Relaxed structures from a DFT study of the intrinsic stacking fault on (111) in a random diamond-cubic Si0.167Ge0.833 alloy

They can include metastable forms and reference structures, such as a clean host or a free molecule. Learned potentials proposed many of the starting structures, and made any amorphous part.

The alloy (Ge120Si24), relaxed in r2SCAN:
144
Lattice="11.9517 -6.9003 0 0 13.8007 0 1.992 1.1501 19.5546" pbc="T T T"
Ge 11.962 -2.31 0.436
Ge 7.965 -2.248 0.384
Ge 9.921 1.129 0.361
Si 2.007 1.152 0.391
Si 6.005 1.164 0.361
Ge 4.021 4.554 0.426
Ge 7.939 4.568 0.366
Ge 11.946 4.616 0.399
Ge 1.99 8.044 0.386
Ge 5.976 8.053 0.392
Ge 9.961 8.054 0.407
Ge 3.978 11.533 0.394
Ge 7.976 -2.322 2.841
Si 11.964 -2.308 2.844
Ge 1.988 1.131 2.797
Ge 9.963 1.134 2.818
Ge 5.983 1.153 2.781
Si 3.984 4.588 2.835
Ge 7.966 4.596 2.817
Ge 2 8.034 2.826
Ge 5.997 8.063 2.843
Ge 3.947 11.529 2.844
Ge 11.973 4.632 2.855
Ge 9.933 8.073 2.86
Ge 11.96 -4.579 3.641
Ge 5.972 -1.146 3.643
Ge 3.979 2.313 3.625
Ge 7.971 2.294 3.643
Ge 11.959 2.302 3.634
Ge 1.999 5.711 3.618
Ge 5.949 5.733 3.639
Ge 3.981 9.212 3.646
Si 7.961 9.203 3.638
Ge 9.999 -1.176 3.673
Ge 9.949 5.757 3.69
Si 1.989 12.675 3.655
Ge 11.98 -4.624 6.116
Si 9.975 -1.151 6.102
Ge 5.984 -1.14 6.112
Ge 3.948 2.281 6.106
Ge 7.971 2.331 6.111
Ge 11.946 2.301 6.097
Ge 1.991 5.748 6.09
Ge 6.003 5.726 6.112
Si 9.925 5.727 6.12
Ge 3.981 9.209 6.11
Ge 7.982 9.202 6.063
Ge 1.977 12.688 6.092
Ge 8.01 -2.286 6.901
Ge 11.934 -2.295 6.919
Si 1.993 1.146 6.947
Ge 9.96 1.121 6.912
Ge 5.971 1.168 6.926
Ge 3.979 4.593 6.932
Si 7.993 4.611 6.904
Ge 11.916 4.616 6.914
Ge 9.962 8.006 6.9
Ge 1.989 8.052 6.937
Ge 5.985 8.053 6.918
Ge 3.975 11.514 6.964
Si 2.002 1.126 9.341
Ge 7.962 4.607 9.333
Ge 7.975 -2.296 9.371
Ge 11.966 -2.3 9.387
Ge 5.96 1.143 9.388
Ge 9.993 1.163 9.384
Ge 3.96 4.603 9.397
Ge 11.967 4.572 9.39
Ge 9.97 8.038 9.371
Ge 1.993 8.087 9.414
Ge 5.936 8.081 9.388
Si 3.974 11.479 9.397
Ge 11.998 -4.629 10.173
Ge 5.946 -1.179 10.18
Ge 9.97 -1.146 10.208
Ge 3.941 2.285 10.191
Ge 7.967 2.304 10.19
Si 11.958 2.3 10.191
Ge 9.964 5.731 10.194
Ge 5.964 5.758 10.19
Si 3.969 9.241 10.183
Ge 7.969 9.197 10.19
Ge 2.022 12.658 10.194
Ge 1.984 5.774 10.26
Ge 12.001 -4.593 12.633
Ge 5.97 -1.145 12.632
Ge 3.934 2.324 12.647
Ge 7.96 2.313 12.641
Ge 11.958 2.261 12.602
Ge 5.957 5.748 12.641
Ge 9.973 5.737 12.641
Ge 3.97 9.199 12.595
Ge 7.979 9.2 12.636
Si 1.995 12.65 12.609
Ge 10.001 -1.131 12.652
Si 1.956 5.741 12.677
Ge 9.984 -3.451 13.439
Ge 3.943 -0.005 13.432
Si 11.976 -0.007 13.443
Si 1.982 3.494 13.435
Ge 11.994 6.884 13.433
Ge 5.967 10.343 13.44
Ge 1.98 10.381 13.412
Ge 7.979 0.006 13.452
Ge 5.956 3.448 13.483
Ge 9.973 3.428 13.468
Ge 3.935 6.888 13.46
Ge 7.967 6.888 13.453
Ge 2.001 3.465 15.842
Ge 9.966 -3.456 15.885
Ge 3.989 0.013 15.88
Ge 7.997 0.039 15.905
Ge 11.924 0.024 15.861
Ge 9.981 3.426 15.93
Si 5.974 3.465 15.891
Si 3.976 6.896 15.873
Ge 7.955 6.874 15.899
Ge 11.961 6.852 15.889
Ge 5.964 10.343 15.886
Ge 1.965 10.361 15.873
Ge 7.965 -2.289 16.695
Ge 11.961 -2.285 16.688
Ge 1.99 1.161 16.693
Ge 5.979 1.2 16.691
Si 9.971 1.154 16.732
Ge 4.01 4.619 16.681
Ge 7.947 4.565 16.733
Si 11.953 4.584 16.698
Ge 2.01 8.033 16.67
Ge 5.942 8.024 16.687
Ge 9.962 8.032 16.689
Ge 3.971 11.509 16.692
Ge 7.968 -2.283 19.142
Ge 11.952 -2.284 19.139
Ge 2.029 1.182 19.144
Ge 5.989 1.206 19.148
Si 9.927 1.172 19.107
Si 7.967 4.555 19.149
Ge 11.952 4.597 19.102
Ge 1.984 8.036 19.125
Ge 5.977 8.019 19.139
Ge 9.963 8.038 19.132
Ge 3.984 11.51 19.136
Ge 3.996 4.571 19.151

The alloy (Ge120Si24), relaxed in r2SCAN:
144
Lattice="11.9517 -6.9003 0 0 13.8007 0 -1.992 1.1501 19.5544" pbc="T T T"
Ge 9.957 -5.748 0.397
Ge 3.978 -2.268 0.394
Ge 7.965 -2.252 0.385
Ge 9.92 1.128 0.357
Si 2.004 1.155 0.401
Si 6.004 1.164 0.354
Ge 0.009 4.591 0.438
Ge 4.019 4.557 0.417
Ge 7.939 4.571 0.376
Ge 1.986 8.043 0.393
Ge 5.978 8.054 0.396
Ge -0.012 11.515 0.396
Ge 9.93 -5.728 2.845
Ge 3.948 -2.273 2.844
Ge 7.98 -2.328 2.844
Ge 1.983 1.136 2.812
Ge 9.966 1.134 2.811
Ge 5.986 1.154 2.77
Si 0.011 4.596 2.847
Si 3.983 4.592 2.821
Ge 7.971 4.599 2.833
Ge 1.997 8.033 2.837
Ge 6.002 8.06 2.848
Ge 0.016 11.532 2.85
Si 1.983 -1.132 3.643
Ge 5.977 -1.143 3.634
Ge -0.011 2.325 3.641
Ge 3.989 2.322 3.615
Ge 7.975 2.289 3.635
Ge 2.001 5.705 3.627
Ge 5.943 5.729 3.641
Ge 0.002 9.207 3.64
Ge 3.986 9.208 3.645
Si 7.969 9.197 3.649
Ge 9.997 -1.172 3.672
Ge 9.956 5.769 3.703
Ge 8.01 -4.625 6.081
Si 9.974 -1.151 6.101
Ge 5.994 -1.138 6.1
Ge -0.047 2.282 6.116
Ge 3.983 2.338 6.093
Ge 7.984 2.299 6.097
Ge 2.007 5.722 6.106
Ge 5.95 5.724 6.114
Si 9.954 5.78 6.138
Ge -0.016 9.203 6.106
Ge 3.989 9.202 6.107
Ge 1.974 12.659 6.071
Ge 3.983 -2.286 6.912
Ge 8.017 -2.295 6.902
Ge 9.96 1.108 6.931
Ge 1.985 1.165 6.91
Ge 5.979 1.172 6.926
Ge -0.033 4.606 6.923
Si 3.978 4.6 6.918
Ge 7.996 4.612 6.923
Ge 1.988 8.047 6.922
Ge 5.991 8.045 6.915
Si 9.956 8.012 6.937
Ge -0.036 11.519 6.953
Ge 3.972 4.603 9.341
Si 9.967 8.023 9.335
Ge 3.98 -2.292 9.378
Ge 7.992 -2.302 9.375
Ge 1.978 1.14 9.377
Ge 6.008 1.173 9.393
Ge 9.96 1.18 9.411
Ge -0.027 4.606 9.392
Ge 7.991 4.569 9.397
Ge 5.992 8.042 9.38
Ge 1.948 8.076 9.391
Si -0.01 11.478 9.391
Ge 8.019 -4.626 10.177
Ge 5.988 -1.147 10.192
Ge -0.042 2.284 10.178
Ge 3.978 2.303 10.197
Si 7.977 2.299 10.196
Ge 5.982 5.729 10.188
Ge 1.977 5.756 10.195
Ge 9.994 5.758 10.2
Si -0.017 9.24 10.18
Ge 3.984 9.196 10.19
Ge 1.955 12.624 10.184
Ge 9.953 -1.128 10.267
Ge 8.022 -4.591 12.635
Ge 1.984 -1.143 12.635
Ge 6.021 -1.133 12.641
Ge -0.047 2.324 12.639
Ge 3.974 2.31 12.646
Ge 7.979 2.26 12.605
Ge 1.972 5.747 12.643
Ge 5.992 5.736 12.637
Si 9.967 5.75 12.613
Ge -0.014 9.2 12.594
Ge 3.996 9.2 12.635
Si 9.927 -1.159 12.682
Ge 6.003 -3.451 13.436
Si 9.956 -3.406 13.436
Si 7.995 -0.008 13.443
Ge 9.952 3.481 13.416
Ge 8.014 6.884 13.431
Ge 1.985 10.343 13.438
Ge -0.038 13.798 13.436
Ge 4 0.002 13.45
Ge 1.974 3.447 13.485
Ge 5.992 3.426 13.466
Ge -0.045 6.889 13.462
Ge 3.986 6.887 13.451
Ge 9.971 -3.436 15.841
Ge 5.984 -3.456 15.882
Ge 0.006 0.014 15.883
Ge 4.014 0.037 15.904
Ge 7.941 0.024 15.859
Ge 5.998 3.425 15.928
Si 1.99 3.465 15.894
Ge 9.934 3.461 15.877
Si -0.006 6.897 15.875
Ge 3.971 6.874 15.896
Ge 7.978 6.852 15.888
Ge 1.981 10.345 15.885
Ge 9.958 -5.739 16.694
Ge 3.981 -2.29 16.695
Ge 7.977 -2.286 16.686
Ge 9.976 1.132 16.67
Ge 1.994 1.2 16.693
Si 5.986 1.152 16.731
Ge 0.024 4.619 16.682
Ge 3.964 4.566 16.733
Si 7.966 4.584 16.697
Ge 1.958 8.027 16.687
Ge 5.975 8.031 16.685
Ge -0.014 11.509 16.696
Ge 9.994 -5.718 19.145
Ge 3.981 -2.285 19.142
Ge 7.967 -2.283 19.136
Ge 9.95 1.135 19.124
Si 5.941 1.169 19.106
Si 3.983 4.557 19.149
Ge 7.962 4.597 19.101
Ge 1.991 8.023 19.14
Ge 5.974 8.036 19.128
Ge -0.004 11.509 19.141
Ge 2 1.206 19.151
Ge 0.007 4.572 19.152

The alloy (Ge120Si24), relaxed in r2SCAN:
144
Lattice="11.9517 -6.9003 0 0 13.8007 0 0 -2.3001 19.5541" pbc="T T T"
Si 6.005 1.161 0.349
Ge 9.958 -5.751 0.404
Ge 3.979 -2.269 0.4
Ge 7.965 -2.25 0.382
Si 2.007 1.149 0.398
Ge 9.923 1.128 0.367
Ge 0.01 4.592 0.428
Ge 4.018 4.554 0.425
Ge 7.941 4.565 0.377
Ge 11.943 4.61 0.39
Ge 1.985 8.044 0.393
Ge 5.975 8.053 0.391
Ge 7.977 -2.322 2.84
Ge 1.988 1.132 2.808
Ge 9.968 1.134 2.826
Ge 5.986 1.153 2.762
Si 0.013 4.599 2.833
Si 3.984 4.591 2.833
Ge 7.972 4.592 2.834
Ge 1.996 8.035 2.836
Ge 5.996 8.063 2.842
Ge 0.02 11.525 2.841
Ge 9.931 -5.73 2.855
Ge 3.946 -2.273 2.853
Si 7.962 -4.597 3.636
Si 1.977 -1.134 3.648
Ge 5.976 -1.138 3.641
Ge -0.001 2.332 3.625
Ge 3.992 2.314 3.617
Ge 7.968 2.282 3.647
Ge 1.996 5.711 3.623
Ge 5.949 5.734 3.635
Ge 10 -1.178 3.67
Ge 9.964 5.756 3.695
Ge 0.007 9.208 3.658
Ge 3.981 9.206 3.652
Ge 7.982 -4.594 6.061
Ge 11.95 -4.593 6.092
Ge 1.938 -1.162 6.081
Si 9.976 -1.151 6.098
Ge 5.983 -1.105 6.11
Ge 4.012 2.28 6.096
Ge 7.946 2.271 6.116
Ge 11.938 2.328 6.132
Ge 1.982 5.749 6.098
Ge 5.987 5.746 6.103
Si 9.989 5.722 6.127
Ge 3.979 9.206 6.117
Ge 9.968 -5.79 6.9
Ge 3.972 -2.278 6.913
Ge 8.006 -2.275 6.901
Ge 11.922 -2.288 6.936
Ge 9.957 1.108 6.923
Ge 1.989 1.151 6.915
Si 5.974 1.159 6.918
Ge 3.983 4.594 6.93
Ge 8.007 4.598 6.912
Si 11.923 4.608 6.939
Ge 5.989 8.06 6.914
Ge 1.984 8.053 6.969
Ge 5.963 1.159 9.341
Si 0.005 11.482 9.337
Ge 9.974 -5.756 9.373
Ge 3.965 -2.305 9.379
Ge 8.008 -2.278 9.377
Ge 11.949 -2.259 9.414
Ge 9.979 1.11 9.397
Ge 1.969 1.155 9.385
Ge 3.938 4.626 9.397
Ge 7.984 4.591 9.38
Si 1.986 8.023 9.402
Ge 5.979 8.055 9.379
Ge 7.98 -4.593 10.193
Ge 11.942 -4.577 10.249
Ge 1.948 -1.163 10.183
Si 9.967 -1.152 10.208
Ge 5.974 -1.148 10.186
Ge 3.967 2.305 10.199
Ge 7.974 2.279 10.189
Ge 5.976 5.745 10.192
Ge 10.008 5.725 10.185
Si 1.975 5.789 10.19
Ge 0.032 9.209 10.19
Ge 3.952 9.176 10.182
Ge 8.012 -4.579 12.642
Ge 9.968 -1.189 12.613
Ge 1.943 -1.123 12.642
Ge 5.968 -1.138 12.638
Ge 3.963 2.299 12.646
Ge 7.983 2.288 12.638
Ge 1.977 5.75 12.6
Ge 5.987 5.751 12.637
Ge 10.011 5.761 12.64
Si 0.004 9.204 12.605
Ge 3.978 9.209 12.633
Si 11.917 -4.608 12.67
Si 11.945 -6.852 13.435
Si 9.987 -3.458 13.443
Ge 11.942 0.036 13.415
Ge 10.004 3.436 13.433
Ge 3.976 6.896 13.439
Ge 7.992 6.904 13.438
Ge 1.952 10.35 13.431
Ge 5.991 -3.443 13.45
Ge 3.967 -0.002 13.482
Ge 7.981 -0.02 13.467
Ge 1.942 3.439 13.462
Ge 5.976 3.439 13.453
Ge 0.01 0.017 15.841
Ge 6.007 -3.411 15.904
Ge 9.934 -3.428 15.859
Si 3.984 0.015 15.892
Ge 7.988 -0.023 15.928
Ge 11.925 0.014 15.875
Si 1.983 3.446 15.875
Ge 5.962 3.425 15.899
Ge 9.969 3.402 15.889
Ge 3.973 6.895 15.885
Ge 7.974 6.896 15.884
Ge 1.997 10.364 15.879
Ge 9.969 -5.738 16.688
Ge 3.986 -2.252 16.69
Si 7.982 -2.298 16.729
Ge 5.955 1.115 16.735
Si 9.958 1.132 16.697
Ge 2.018 1.167 16.682
Ge 0.016 4.583 16.669
Ge 3.948 4.574 16.688
Ge 7.968 4.58 16.689
Ge 11.95 4.611 16.693
Ge 1.98 8.058 16.693
Ge 5.972 8.062 16.695
Ge 9.958 -5.738 19.138
Ge 0.036 -2.272 19.145
Si 7.937 -2.281 19.105
Ge 11.942 -2.314 19.122
Ge 3.995 -2.249 19.147
Ge 9.956 1.142 19.101
Ge 3.981 4.568 19.141
Ge 7.967 4.582 19.133
Ge 1.993 8.057 19.137
Ge 5.974 8.065 19.142
Ge 2.002 1.117 19.151
Si 5.975 1.105 19.151

The alloy (Ge120Si24), relaxed in r2SCAN:
144
Lattice="11.9517 -6.9003 0 0 13.8007 0 -1.992 1.1501 19.5543" pbc="T T T"
Ge 9.957 -5.747 0.406
Ge 3.974 -2.267 0.409
Ge 7.965 -2.25 0.383
Ge 9.918 1.129 0.368
Si 2.008 1.152 0.407
Si 6.007 1.164 0.354
Ge 0.007 4.587 0.442
Ge 4.02 4.557 0.423
Ge 7.942 4.57 0.379
Ge 1.986 8.044 0.395
Ge 5.974 8.053 0.405
Ge -0.008 11.514 0.4
Ge 7.976 -2.323 2.84
Ge 1.989 1.134 2.818
Ge 9.961 1.135 2.825
Ge 5.989 1.156 2.769
Si 3.984 4.592 2.828
Ge 7.973 4.6 2.835
Ge 1.992 8.033 2.837
Ge 9.929 -5.726 2.856
Ge 3.942 -2.27 2.862
Si 0.007 4.59 2.851
Ge 5.991 8.06 2.858
Ge 0.018 11.531 2.852
Si 7.96 -4.597 3.64
Ge 5.977 -1.141 3.635
Ge -0.003 2.318 3.644
Ge 3.996 2.321 3.616
Ge 7.97 2.295 3.644
Ge 1.995 5.706 3.62
Ge 5.948 5.727 3.643
Ge 0.003 9.206 3.642
Ge 9.994 -1.175 3.671
Si 1.977 -1.13 3.66
Ge 9.963 5.766 3.698
Ge 3.975 9.209 3.655
Ge 7.976 -4.598 6.045
Ge 5.984 -1.14 6.082
Si 9.966 -1.15 6.08
Ge -0.003 2.266 6.1
Ge 4.028 2.319 6.076
Ge 7.954 2.318 6.093
Ge 1.981 5.738 6.076
Ge 5.993 5.705 6.097
Si 9.993 5.77 6.112
Ge -0.019 9.2 6.09
Ge 3.969 9.2 6.101
Ge 1.943 12.676 6.077
Ge 5.98 -3.453 6.89
Ge 9.962 -3.416 6.884
Ge 3.974 0.008 6.889
Ge 8.007 -0.005 6.894
Ge 2.002 3.433 6.896
Si 5.989 3.437 6.906
Ge 9.953 3.494 6.906
Ge -0.034 6.885 6.901
Ge 3.987 6.882 6.901
Ge 8.007 6.888 6.881
Ge 1.969 10.359 6.939
Si -0.034 13.792 6.925
Ge 6.017 3.423 9.333
Si -0.01 13.787 9.325
Ge 5.965 -3.444 9.356
Ge 9.961 -3.432 9.357
Ge 3.961 -0.01 9.355
Ge 7.983 0.03 9.367
Ge 1.993 3.441 9.358
Ge 9.972 3.43 9.384
Ge -0.007 6.935 9.378
Ge 3.979 6.898 9.365
Ge 7.988 6.898 9.353
Si 1.943 10.341 9.371
Ge 1.945 12.629 10.147
Ge 7.968 -4.596 10.183
Ge 5.979 -1.134 10.175
Ge 9.962 -1.134 10.248
Ge -0.003 2.259 10.161
Ge 3.996 2.298 10.181
Si 7.986 2.299 10.169
Ge 1.979 5.747 10.187
Ge 5.99 5.738 10.17
Ge 9.995 5.758 10.198
Si 0.016 9.213 10.164
Ge 3.937 9.223 10.162
Ge 1.979 -1.141 12.624
Ge 6.016 -1.13 12.643
Ge -0.039 2.321 12.639
Ge 3.981 2.309 12.648
Ge 7.979 2.26 12.599
Ge 5.998 5.738 12.638
Si 9.969 5.751 12.624
Ge -0.011 9.192 12.597
Ge 3.986 9.204 12.63
Ge 8.007 -4.585 12.652
Si 9.928 -1.16 12.682
Ge 1.968 5.746 12.652
Ge 5.989 -3.446 13.448
Si 9.956 -3.409 13.433
Si 7.994 -0.009 13.442
Ge 9.952 3.478 13.42
Ge 3.985 6.89 13.449
Ge 8.014 6.887 13.443
Ge 1.98 10.348 13.444
Ge -0.038 13.799 13.445
Ge 3.994 0.002 13.455
Ge 1.978 3.445 13.492
Ge 5.995 3.428 13.47
Ge -0.049 6.885 13.476
Ge 9.974 -3.438 15.841
Ge 0.009 0.013 15.89
Ge 4.013 0.035 15.91
Ge 7.942 0.023 15.859
Ge 6.001 3.426 15.931
Si 1.994 3.464 15.9
Ge 9.936 3.456 15.882
Si -0.007 6.895 15.886
Ge 3.973 6.877 15.897
Ge 7.979 6.853 15.898
Ge 1.98 10.347 15.89
Ge 5.976 10.347 15.893
Ge 9.961 -5.739 16.7
Ge 3.978 -2.289 16.708
Ge 7.979 -2.289 16.684
Ge 9.977 1.128 16.681
Ge 1.997 1.199 16.699
Si 5.989 1.151 16.731
Ge 0.027 4.615 16.689
Ge 3.967 4.567 16.735
Si 7.971 4.582 16.702
Ge 1.96 8.027 16.689
Ge 5.977 8.032 16.693
Ge -0.012 11.508 16.7
Ge 7.967 -2.286 19.136
Ge 9.949 1.133 19.134
Si 5.945 1.169 19.105
Ge 7.967 4.594 19.106
Ge 1.992 8.021 19.142
Ge 5.975 8.037 19.137
Ge -0.001 11.508 19.144
Ge 9.998 -5.719 19.152
Ge 3.979 -2.285 19.155
Ge 2.005 1.204 19.156
Ge 0.01 4.568 19.159
Si 3.987 4.558 19.152

The alloy (Ge120Si24), relaxed in r2SCAN:
144
Lattice="11.9517 -6.9003 0 0 13.8007 0 0 -2.3001 19.5538" pbc="T T T"
Ge 9.959 -5.747 0.406
Ge 3.975 -2.268 0.408
Ge 7.965 -2.25 0.384
Ge 9.92 1.129 0.372
Si 2.009 1.15 0.405
Si 6.007 1.163 0.356
Ge 0.009 4.586 0.44
Ge 4.02 4.556 0.422
Ge 7.941 4.569 0.384
Ge 11.945 4.612 0.4
Ge 1.987 8.043 0.393
Ge 5.974 8.052 0.403
Ge 7.978 -2.324 2.84
Ge 1.99 1.13 2.815
Ge 9.964 1.133 2.83
Ge 5.988 1.154 2.773
Si 0.009 4.588 2.847
Si 3.985 4.59 2.827
Ge 7.973 4.598 2.841
Ge 1.995 8.029 2.836
Ge 9.932 -5.726 2.856
Ge 3.944 -2.274 2.861
Ge 5.994 8.059 2.857
Ge 0.02 11.526 2.853
Si 7.962 -4.597 3.639
Ge 5.977 -1.143 3.635
Ge 0.001 2.318 3.641
Ge 3.992 2.32 3.618
Ge 7.969 2.292 3.65
Ge 1.997 5.703 3.618
Ge 5.945 5.728 3.645
Ge 0.007 9.202 3.647
Ge 9.998 -1.178 3.67
Si 1.978 -1.132 3.658
Ge 9.965 5.768 3.696
Ge 3.977 9.206 3.655
Ge 7.977 -4.597 6.044
Si 9.971 -1.154 6.079
Ge 1.944 -1.123 6.073
Ge 5.984 -1.141 6.081
Ge 0.001 2.268 6.096
Ge 4.021 2.32 6.079
Ge 7.952 2.317 6.101
Ge 11.939 2.297 6.097
Ge 1.981 5.734 6.072
Ge 5.987 5.709 6.099
Si 9.995 5.775 6.109
Ge 3.969 9.199 6.101
Si 11.922 -6.902 6.922
Ge 5.98 -3.453 6.889
Ge 9.967 -3.421 6.887
Ge 3.975 0.008 6.887
Ge 8.01 -0.013 6.893
Ge 11.923 -0.022 6.905
Ge 1.996 3.435 6.913
Si 5.981 3.439 6.901
Ge 9.958 3.497 6.893
Ge 3.979 6.881 6.908
Ge 8.004 6.889 6.877
Ge 1.975 10.365 6.94
Si 11.95 -6.889 9.321
Ge 5.981 3.438 9.325
Ge 7.978 6.91 9.348
Ge 5.962 -3.451 9.354
Ge 9.966 -3.423 9.362
Ge 3.968 -0.002 9.352
Ge 8.018 -0.027 9.366
Ge 1.98 3.467 9.385
Ge 9.984 3.461 9.361
Ge 0.001 6.866 9.385
Ge 3.933 6.884 9.376
Si 1.974 10.362 9.37
Ge 7.968 -4.584 10.178
Ge 11.944 -4.631 10.211
Ge 1.949 -1.155 10.154
Si 9.977 -1.162 10.188
Ge 5.98 -1.143 10.177
Ge 3.981 2.302 10.183
Ge 7.987 2.294 10.171
Si 1.975 5.735 10.183
Ge 5.972 5.749 10.165
Ge 10 5.778 10.169
Ge 0.032 9.2 10.196
Ge 3.94 9.219 10.165
Ge 8.007 -4.58 12.645
Ge 9.971 -1.193 12.612
Ge 1.943 -1.118 12.636
Ge 5.968 -1.142 12.646
Ge 3.967 2.299 12.648
Ge 7.988 2.291 12.638
Ge 1.974 5.738 12.609
Ge 5.988 5.747 12.632
Ge 10.008 5.772 12.643
Si 0.004 9.196 12.624
Ge 3.974 9.214 12.634
Si 11.916 -4.62 12.659
Si 11.946 -6.854 13.442
Si 9.988 -3.465 13.44
Ge 11.942 0.028 13.431
Ge 10.005 3.441 13.438
Ge 3.975 6.894 13.435
Ge 7.987 6.904 13.447
Ge 1.95 10.354 13.438
Ge 5.988 -3.446 13.461
Ge 3.967 -0.002 13.488
Ge 7.984 -0.021 13.469
Ge 1.939 3.427 13.469
Ge 5.979 3.438 13.458
Ge 0.012 0.016 15.847
Ge 6.007 -3.411 15.913
Ge 9.936 -3.429 15.858
Si 3.984 0.016 15.897
Ge 7.991 -0.022 15.931
Ge 11.925 0.009 15.889
Si 1.981 3.441 15.881
Ge 5.964 3.426 15.902
Ge 9.969 3.407 15.895
Ge 3.972 6.896 15.883
Ge 7.971 6.898 15.893
Ge 1.997 10.369 15.885
Ge 9.97 -5.736 16.688
Si 7.983 -2.296 16.731
Ge 3.987 -2.249 16.697
Ge 5.957 1.117 16.737
Si 9.959 1.136 16.703
Ge 2.017 1.166 16.69
Ge 0.016 4.58 16.68
Ge 3.947 4.577 16.685
Ge 7.967 4.584 16.695
Ge 11.95 4.614 16.7
Ge 1.98 8.062 16.696
Ge 5.969 8.063 16.704
Ge 9.958 -5.735 19.138
Si 7.937 -2.279 19.107
Ge 11.94 -2.316 19.134
Ge 9.957 1.146 19.108
Ge 3.982 4.572 19.139
Ge 7.967 4.587 19.139
Ge 1.992 8.059 19.14
Ge 0.037 -2.269 19.152
Ge 3.996 -2.246 19.155
Ge 2.002 1.118 19.158
Si 5.978 1.107 19.154
Ge 5.971 8.066 19.151

The alloy (Ge120Si24), relaxed in r2SCAN:
144
Lattice="11.9517 -6.9003 0 0 13.8007 0 1.992 1.1501 19.5543" pbc="T T T"
Ge 11.961 -2.313 0.443
Ge 7.965 -2.249 0.384
Ge 9.921 1.129 0.373
Si 2.009 1.151 0.407
Si 6.007 1.163 0.356
Ge 4.021 4.555 0.419
Ge 7.942 4.571 0.385
Ge 11.945 4.614 0.398
Ge 1.988 8.044 0.389
Ge 5.974 8.053 0.402
Ge 9.958 8.055 0.407
Ge 3.976 11.533 0.406
Ge 7.978 -2.322 2.842
Ge 1.992 1.132 2.818
Ge 9.966 1.136 2.831
Ge 5.99 1.154 2.773
Si 3.987 4.591 2.825
Ge 7.974 4.603 2.842
Ge 1.998 8.032 2.83
Si 11.963 -2.311 2.851
Ge 11.974 4.631 2.851
Ge 5.994 8.062 2.855
Ge 9.932 8.077 2.859
Ge 3.946 11.528 2.858
Ge 11.954 -4.582 3.645
Ge 5.976 -1.143 3.638
Ge 3.994 2.32 3.617
Ge 7.97 2.295 3.648
Ge 11.962 2.306 3.639
Ge 2 5.707 3.615
Ge 5.944 5.731 3.643
Si 7.96 9.205 3.641
Ge 9.998 -1.176 3.674
Ge 9.966 5.768 3.698
Ge 3.976 9.208 3.651
Si 1.981 12.668 3.66
Ge 7.972 9.201 6.047
Ge 11.954 -4.637 6.101
Si 9.969 -1.153 6.083
Ge 5.979 -1.143 6.086
Ge 4.022 2.319 6.078
Ge 7.951 2.32 6.097
Ge 11.943 2.301 6.087
Ge 1.986 5.74 6.069
Ge 5.984 5.712 6.098
Si 9.996 5.771 6.11
Ge 3.968 9.199 6.096
Ge 1.948 12.672 6.077
Ge 9.963 -3.424 6.881
Ge 3.971 0.009 6.898
Ge 8.003 -0.008 6.887
Ge 11.928 -0.016 6.892
Ge 2.001 3.442 6.902
Si 5.981 3.444 6.899
Ge 9.961 3.491 6.894
Ge 3.98 6.888 6.916
Ge 8.004 6.884 6.877
Si 11.926 6.888 6.924
Ge 5.973 10.343 6.897
Ge 1.978 10.358 6.95
Ge 5.979 3.454 9.321
Ge 7.983 6.895 9.348
Si 11.96 6.883 9.322
Ge 9.961 -3.45 9.352
Ge 3.958 -0.009 9.367
Ge 7.974 -0.005 9.355
Ge 11.96 0.036 9.364
Ge 10.014 3.443 9.364
Ge 1.99 3.459 9.367
Ge 3.964 6.937 9.388
Si 1.982 10.328 9.389
Ge 5.925 10.329 9.367
Ge 11.957 -4.649 10.158
Ge 5.968 -1.154 10.173
Ge 9.976 -1.141 10.19
Ge 3.988 2.305 10.185
Ge 7.985 2.312 10.173
Si 11.991 2.309 10.161
Ge 1.98 5.76 10.24
Ge 5.971 5.759 10.174
Ge 10.003 5.763 10.164
Si 3.935 9.219 10.167
Ge 7.954 9.2 10.172
Ge 1.951 12.619 10.182
Ge 11.993 -4.596 12.636
Ge 5.972 -1.14 12.639
Ge 7.961 2.309 12.642
Ge 11.966 2.26 12.594
Ge 5.956 5.747 12.643
Ge 9.987 5.746 12.634
Ge 3.961 9.196 12.599
Ge 7.976 9.199 12.636
Si 1.982 12.645 12.615
Ge 10.002 -1.132 12.653
Ge 3.95 2.333 12.654
Si 1.956 5.74 12.676
Ge 9.98 -3.451 13.448
Ge 3.939 -0.003 13.428
Si 11.978 -0.007 13.443
Si 1.983 3.493 13.43
Ge 5.963 10.343 13.439
Ge 1.978 10.38 13.431
Ge 7.984 0.006 13.465
Ge 9.978 3.431 13.459
Ge 5.967 3.452 13.499
Ge 3.934 6.885 13.469
Ge 7.971 6.886 13.451
Ge 11.996 6.888 13.455
Ge 1.999 3.463 15.839
Ge 9.963 -3.456 15.894
Ge 3.985 0.013 15.879
Ge 7.998 0.039 15.915
Ge 11.925 0.024 15.86
Ge 9.983 3.427 15.924
Si 5.978 3.466 15.904
Si 3.974 6.893 15.881
Ge 7.956 6.873 15.898
Ge 11.96 6.854 15.907
Ge 5.961 10.344 15.886
Ge 1.963 10.359 15.889
Ge 7.96 -2.29 16.702
Ge 11.96 -2.286 16.688
Ge 1.99 1.162 16.701
Ge 5.975 1.198 16.695
Si 9.973 1.155 16.733
Ge 4.005 4.615 16.686
Ge 7.951 4.566 16.739
Si 11.948 4.582 16.706
Ge 2.006 8.028 16.68
Ge 5.94 8.024 16.686
Ge 9.956 8.031 16.698
Ge 3.969 11.509 16.696
Ge 11.95 -2.285 19.139
Si 9.929 1.172 19.108
Ge 11.948 4.595 19.11
Ge 1.98 8.033 19.134
Ge 5.976 8.02 19.139
Ge 9.957 8.036 19.14
Ge 3.983 11.509 19.14
Ge 7.963 -2.285 19.15
Ge 2.029 1.182 19.153
Ge 5.986 1.203 19.153
Ge 3.992 4.567 19.156
Si 7.972 4.557 19.155
